Relaxed structures: K2AlH5

In K2AlH5, every K atom was replaced by Li, Na or Cs. Each began in the structure of K2AlH5, and the atoms and the lattice relaxed within its symmetry.

K2AlH5 (P4/mmm), relaxed in vdW-DF3-opt1 (Quantum ESPRESSO):
{"group": "P4/mmm", "cell": {"a": 5.722, "c": 3.593}, "sites": [["Al", "1a", 0, 0, 0], ["H", "1b", 0, 0, 0.5], ["H", "4j", 0.2149, 0.2149, 0], ["K", "2e", 0, 0.5, 0.5]]}

K2AlH5 (P4/mmm), relaxed in PBEsol+D3(BJ) (GPAW):
{"group": "P4/mmm", "cell": {"a": 5.6, "c": 3.576}, "sites": [["Al", "1a", 0, 0, 0], ["H", "1b", 0, 0, 0.5], ["H", "4j", 0.2191, 0.2191, 0], ["K", "2e", 0, 0.5, 0.5]]}

K2AlH5 (P4/mmm), relaxed in r2SCANh (VASP):
{"group": "P4/mmm", "cell": {"a": 5.822, "c": 3.609}, "sites": [["Al", "1a", 0, 0, 0], ["H", "1b", 0, 0, 0.5], ["H", "4j", 0.2099, 0.2099, 0], ["K", "2e", 0, 0.5, 0.5]]}

K2AlH5 (P4/mmm), relaxed in LDA (SIESTA):
{"group": "P4/mmm", "cell": {"a": 5.604, "c": 3.591}, "sites": [["Al", "1a", 0, 0, 0], ["H", "1b", 0, 0, 0.5], ["H", "4j", 0.2201, 0.2201, 0], ["K", "2e", 0, 0.5, 0.5]]}

Li2AlH5 (P4/mmm), unstable to distortion according to a learned potential, relaxed in r2SCAN (VASP):
{"group": "P4/mmm", "cell": {"a": 4.972, "c": 3.22}, "sites": [["Al", "1a", 0, 0, 0], ["H", "1b", 0, 0, 0.5], ["H", "4j", 0.2442, 0.2442, 0], ["Li", "2e", 0, 0.5, 0.5]]}

Li2AlH5 (P4/mmm), unstable to distortion according to a learned potential, relaxed in vdW-DF3-opt1 (Quantum ESPRESSO):
{"group": "P4/mmm", "cell": {"a": 4.96, "c": 3.234}, "sites": [["Al", "1a", 0, 0, 0], ["H", "1b", 0, 0, 0.5], ["H", "4j", 0.2466, 0.2466, 0], ["Li", "2e", 0, 0.5, 0.5]]}

Li2AlH5 (P4/mmm), unstable to distortion according to a learned potential, relaxed in PBEsol+D3(BJ) (GPAW):
{"group": "P4/mmm", "cell": {"a": 4.828, "c": 3.213}, "sites": [["Al", "1a", 0, 0, 0], ["H", "1b", 0, 0, 0.5], ["H", "4j", 0.2528, 0.2528, 0], ["Li", "2e", 0, 0.5, 0.5]]}

Li2AlH5 (P4/mmm), unstable to distortion according to a learned potential, relaxed in r2SCANh (VASP):
{"group": "P4/mmm", "cell": {"a": 4.972, "c": 3.219}, "sites": [["Al", "1a", 0, 0, 0], ["H", "1b", 0, 0, 0.5], ["H", "4j", 0.244, 0.244, 0], ["Li", "2e", 0, 0.5, 0.5]]}

Li2AlH5 (P4/mmm), unstable to distortion according to a learned potential, relaxed in LDA (SIESTA):
{"group": "P4/mmm", "cell": {"a": 4.892, "c": 3.248}, "sites": [["Al", "1a", 0, 0, 0], ["H", "1b", 0, 0, 0.5], ["H", "4j", 0.2509, 0.2509, 0], ["Li", "2e", 0, 0.5, 0.5]]}

Na2AlH5 (P4/mmm), unstable to distortion according to a learned potential, relaxed in vdW-DF3-opt1 (Quantum ESPRESSO):
{"group": "P4/mmm", "cell": {"a": 5.315, "c": 3.385}, "sites": [["Al", "1a", 0, 0, 0], ["H", "1b", 0, 0, 0.5], ["H", "4j", 0.2317, 0.2317, 0], ["Na", "2e", 0, 0.5, 0.5]]}

Na2AlH5 (P4/mmm), unstable to distortion according to a learned potential, relaxed in PBEsol+D3(BJ) (GPAW):
{"group": "P4/mmm", "cell": {"a": 5.173, "c": 3.368}, "sites": [["Al", "1a", 0, 0, 0], ["H", "1b", 0, 0, 0.5], ["H", "4j", 0.2373, 0.2373, 0], ["Na", "2e", 0, 0.5, 0.5]]}

Na2AlH5 (P4/mmm), unstable to distortion according to a learned potential, relaxed in r2SCANh (VASP):
{"group": "P4/mmm", "cell": {"a": 5.314, "c": 3.378}, "sites": [["Al", "1a", 0, 0, 0], ["H", "1b", 0, 0, 0.5], ["H", "4j", 0.2296, 0.2296, 0], ["Na", "2e", 0, 0.5, 0.5]]}

Cs2AlH5 (P4/mmm), relaxed in vdW-DF3-opt1 (Quantum ESPRESSO):
{"group": "P4/mmm", "cell": {"a": 6.271, "c": 3.839}, "sites": [["Al", "1a", 0, 0, 0], ["Cs", "2e", 0, 0.5, 0.5], ["H", "1b", 0, 0, 0.5], ["H", "4j", 0.1956, 0.1956, 0]]}

Cs2AlH5 (P4/mmm), relaxed in PBEsol+D3(BJ) (GPAW):
{"group": "P4/mmm", "cell": {"a": 6.152, "c": 3.8}, "sites": [["Al", "1a", 0, 0, 0], ["Cs", "2e", 0, 0.5, 0.5], ["H", "1b", 0, 0, 0.5], ["H", "4j", 0.1992, 0.1992, 0]]}

Cs2AlH5 (P4/mmm), relaxed in r2SCANh (VASP):
{"group": "P4/mmm", "cell": {"a": 6.398, "c": 3.87}, "sites": [["Al", "1a", 0, 0, 0], ["Cs", "2e", 0, 0.5, 0.5], ["H", "1b", 0, 0, 0.5], ["H", "4j", 0.1906, 0.1906, 0]]}

Cs2AlH5 (P4/mmm), relaxed in LDA (SIESTA):
{"group": "P4/mmm", "cell": {"a": 6.124, "c": 3.81}, "sites": [["Al", "1a", 0, 0, 0], ["Cs", "2e", 0, 0.5, 0.5], ["H", "1b", 0, 0, 0.5], ["H", "4j", 0.201, 0.201, 0]]}
